Relaxed point defects in Ru2B3 (P63/mmc)

Each is one defect in a periodic cell, named by the atoms that it adds and removes. Nearby atoms may have rearranged, and its site needn't be the most stable one. Unless it was free, the lattice is the bulk crystal's, which may come from another functional.

One interstitial H atom (B42HRu28), relaxed in r2SCAN with the lattice free:
71
Lattice="5.831 5.0498 0 1.4577 -7.5746 0 0 0 -12.7664" pbc="T T T"
B 1.453 -4.216 -12.392
B 4.366 -4.217 -12.392
B 2.909 -1.69 -12.387
B 5.824 -1.692 -12.387
B 1.451 0.835 -12.392
B 4.368 0.834 -12.387
B 5.825 3.359 -12.388
Ru 1.452 -5.899 -10.998
Ru 2.909 -3.375 -10.998
Ru 5.824 -3.375 -10.997
Ru 1.451 -0.849 -10.997
Ru 4.367 -0.85 -10.995
Ru 2.909 1.675 -10.998
Ru 5.826 1.675 -10.997
B 1.453 -4.217 -9.596
B 4.365 -4.217 -9.596
B 2.909 -1.692 -9.594
B 5.825 -1.691 -9.594
B 1.451 0.836 -9.596
B 4.367 0.834 -9.594
B 5.825 3.359 -9.594
Ru 1.45 -5.9 -8.189
Ru 2.91 -3.373 -8.189
Ru 5.823 -3.375 -8.192
Ru 1.451 -0.848 -8.192
Ru 4.367 -0.85 -8.191
Ru 2.91 1.674 -8.189
Ru 5.826 1.675 -8.192
B 1.449 -4.213 -6.803
B 4.371 -4.215 -6.803
B 2.91 -1.682 -6.801
B 5.816 -1.695 -6.801
B 1.45 0.83 -6.803
B 4.374 0.828 -6.801
B 5.825 3.359 -6.804
B 1.423 -5.914 -6.022
B 5.832 -3.372 -6.02
B 2.911 -3.343 -6.022
B 1.45 -0.857 -6.02
B 4.367 -0.85 -6.01
B 2.936 1.658 -6.022
B 5.819 1.681 -6.02
H 2.909 -5.058 -4.64
Ru 1.422 -4.197 -4.614
Ru 4.398 -4.201 -4.614
Ru 2.908 -1.683 -4.614
Ru 5.819 -1.696 -4.614
Ru 1.449 0.799 -4.614
Ru 4.374 0.831 -4.614
Ru 5.825 3.359 -4.618
B 1.422 -5.914 -3.179
B 5.838 -3.37 -3.198
B 2.911 -3.341 -3.179
B 1.448 -0.863 -3.198
B 4.367 -0.85 -3.206
B 2.937 1.657 -3.179
B 5.814 1.685 -3.198
Ru 1.45 -4.213 -1.806
Ru 4.37 -4.216 -1.806
Ru 2.91 -1.683 -1.799
Ru 5.817 -1.695 -1.799
Ru 1.449 0.831 -1.806
Ru 4.374 0.829 -1.799
Ru 5.825 3.359 -1.801
B 1.451 -5.898 -0.411
B 2.91 -3.374 -0.411
B 5.824 -3.376 -0.406
B 1.45 -0.848 -0.406
B 4.367 -0.85 -0.402
B 2.909 1.674 -0.411
B 5.826 1.676 -0.406
